Relaxed surfaces of CsPtHg3 (Pm-3m)

Miller indices refer to the conventional cell with roughly a = 5.4 Å. A slab's termination, or an adsorbate's site, needn't be the most stable one. Unless it was free, the lattice is the bulk crystal's, which may come from another functional.

A (100) slab (6 Cs, 18 Hg and 6 Pt atoms), relaxed in r2SCAN:
30
Lattice="7.5912 0 0 0 7.5912 0 0 0 32.4834" pbc="T T F"
Hg 3.796 0 8.093
Cs 0 0 8.242
Hg 1.982 2.01 10.749
Hg 5.61 2.01 10.749
Hg 1.982 5.581 10.749
Hg 5.61 5.581 10.749
Pt 3.796 0 10.829
Pt 0 3.796 10.995
Cs 0 0 13.362
Hg 3.796 0 13.505
Hg 0 3.796 13.648
Cs 3.796 3.796 13.558
Pt 3.796 0 16.171
Hg 1.898 1.898 16.242
Hg 5.693 1.898 16.242
Hg 1.898 5.693 16.242
Hg 5.693 5.693 16.242
Pt 0 3.796 16.313
Hg 3.796 0 18.836
Cs 0 0 18.926
Hg 0 3.796 18.978
Cs 3.796 3.796 19.121
Pt 3.796 0 21.488
Hg 1.814 1.785 21.735
Hg 5.777 1.785 21.735
Pt 0 3.796 21.654
Hg 1.814 5.806 21.735
Hg 5.777 5.806 21.735
Cs 3.796 3.796 24.241
Hg 0 3.796 24.391

A (100) slab (3 Cs, 9 Hg and 3 Pt atoms), relaxed in r2SCAN with the first 5 atoms held:
15
Lattice="5.3678 0 0 0 5.3678 0 0 0 29.7995" pbc="T T F"
Hg 2.684 0 13.558
Hg 0 2.684 13.558
Pt 2.684 2.684 13.558
Cs 0 0 16.242
Hg 2.684 2.684 16.242
Hg 2.684 0 8.026
Hg 0 2.684 8.026
Pt 2.684 2.684 8.275
Cs 0 0 10.69
Hg 2.684 2.684 10.91
Pt 2.684 2.684 18.919
Hg 2.684 0 18.998
Hg 0 2.684 18.998
Hg 2.684 2.684 21.635
Cs 0 0 21.759

A (110) slab (4 Cs, 12 Hg and 4 Pt atoms), relaxed in r2SCAN:
20
Lattice="5.3678 0 0 0 7.5912 0 0 0 31.5624" pbc="T T F"
Hg 2.684 6.221 7.919
Cs 0 3.707 9.508
Hg 0 7.552 10.106
Pt 2.684 7.54 10.273
Hg 2.684 2.031 11.877
Hg 2.684 5.465 11.906
Cs 0 7.544 13.771
Hg 0 3.738 13.878
Pt 2.684 3.724 13.919
Hg 2.684 1.831 15.785
Hg 2.684 5.626 15.777
Pt 2.684 7.52 17.643
Hg 0 7.533 17.685
Cs 0 3.749 17.791
Hg 2.684 1.669 19.656
Hg 2.684 5.826 19.685
Pt 2.684 3.744 21.289
Hg 0 3.756 21.456
Cs 0 7.502 22.054
Hg 2.684 2.425 23.644

A (210) slab (12 Cs, 36 Hg and 12 Pt atoms), relaxed in r2SCAN with the first 24 atoms held:
60
Lattice="10.7356 0 0 0 12.0028 0 0 0 30.7833" pbc="T T F"
Cs 0 2.401 12.991
Cs 5.368 2.401 12.991
Hg 2.684 8.402 12.991
Hg 8.052 8.402 12.991
Hg 2.684 0 14.191
Hg 8.052 0 14.191
Hg 0 6.001 14.191
Pt 2.684 6.001 14.191
Hg 5.368 6.001 14.191
Pt 8.052 6.001 14.191
Hg 2.684 3.601 15.392
Hg 8.052 3.601 15.392
Cs 0 9.602 15.392
Cs 5.368 9.602 15.392
Hg 0 1.2 16.592
Pt 2.684 1.2 16.592
Hg 5.368 1.2 16.592
Pt 8.052 1.2 16.592
Hg 2.684 7.202 16.592
Hg 8.052 7.202 16.592
Cs 0 4.801 17.792
Cs 5.368 4.801 17.792
Hg 2.684 10.802 17.792
Hg 8.052 10.802 17.792
Hg 2.283 5.429 7.8
Cs 10.706 0.415 7.877
Hg 2.607 9.734 9.309
Hg 8.058 9.789 9.263
Hg 4.563 3.3 9.433
Hg 9.895 3.606 9.568
Pt 1.844 3.486 9.651
Pt 7.202 3.525 9.737
Cs 5.332 7.026 9.989
Hg 7.695 0.993 10.32
Cs 10.682 7.213 10.311
Hg 2.547 1.048 10.437
Hg 5.298 10.731 11.691
Hg 10.664 10.796 11.744
Hg 2.542 4.921 11.779
Hg 7.941 4.978 11.785
Pt 2.617 10.788 11.826
Pt 7.98 10.785 11.81
Hg 2.573 2.224 18.998
Hg 7.91 2.281 19.004
Pt 2.613 8.42 18.974
Hg 5.296 8.408 19.039
Pt 7.984 8.417 18.958
Hg 10.666 8.474 19.092
Hg 7.915 6.154 20.346
Hg 2.327 6.209 20.463
Cs 5.314 11.991 20.472
Cs 10.7 0.176 20.794
Pt 1.834 3.676 21.046
Pt 7.211 3.715 21.132
Hg 4.527 3.596 21.215
Hg 9.93 3.901 21.35
Hg 2.69 9.416 21.521
Hg 7.974 9.471 21.474
Cs 5.338 6.787 22.906
Hg 7.651 1.773 22.984

A (310) slab (14 Cs, 42 Hg and 14 Pt atoms), relaxed in r2SCAN:
70
Lattice="10.7356 0 0 0 16.9745 0 0 0 28.2621" pbc="T T F"
Hg 2.684 14.566 8.083
Hg 2.684 5.995 8.42
Cs 0.052 12.015 8.877
Cs 5.316 12.015 8.877
Hg 5.387 3.175 8.978
Hg 10.716 3.175 8.978
Pt 2.684 3.364 9.093
Pt 8.052 3.164 9.373
Hg 8.052 0.531 9.74
Hg 2.684 0.774 9.714
Hg 2.684 8.906 9.691
Hg 8.052 9.585 9.716
Cs 5.666 6.686 10.428
Cs 10.437 6.686 10.428
Pt 2.684 15.285 10.74
Hg 5.389 15.262 10.747
Hg 10.715 15.262 10.747
Pt 8.052 15.204 11.074
Hg 2.684 4.317 11.534
Hg 2.684 12.726 11.479
Hg 8.052 12.614 11.553
Hg 8.052 4.232 11.744
Pt 2.684 10.138 12.119
Hg 5.37 10.102 12.253
Hg 10.733 10.102 12.253
Cs 5.409 1.676 12.352
Cs 10.694 1.676 12.352
Pt 8.052 10.079 12.406
Hg 2.684 7.604 13.014
Hg 8.052 7.58 13.314
Hg 2.684 16.194 13.292
Hg 8.052 16.204 13.56
Pt 2.684 5.123 14.03
Hg 0 5.092 14.131
Hg 5.368 5.092 14.131
Cs 0 13.58 14.131
Cs 5.368 13.58 14.131
Pt 8.052 5.061 14.232
Hg 2.684 10.955 14.702
Hg 2.684 2.605 14.949
Hg 8.052 10.965 14.97
Hg 8.052 2.581 15.248
Pt 2.684 0.106 15.856
Cs 0.041 8.508 15.911
Cs 5.326 8.508 15.911
Hg 0.002 0.083 16.01
Hg 5.366 0.083 16.01
Pt 8.052 0.046 16.143
Hg 2.684 5.953 16.518
Hg 8.052 5.868 16.728
Hg 2.684 14.546 16.71
Hg 8.052 14.433 16.783
Pt 2.684 11.956 17.188
Hg 0.021 11.897 17.515
Hg 5.347 11.897 17.515
Pt 8.052 11.874 17.522
Cs 0.298 3.499 17.834
Cs 5.069 3.499 17.834
Hg 2.684 0.599 18.546
Hg 8.052 9.411 18.548
Hg 2.684 9.654 18.522
Hg 8.052 1.279 18.571
Pt 2.684 7.021 18.89
Pt 8.052 6.821 19.169
Hg 0.019 7.01 19.284
Hg 5.349 7.01 19.284
Cs 5.42 15.144 19.385
Cs 10.683 15.144 19.385
Hg 8.052 4.19 19.842
Hg 8.052 12.594 20.179
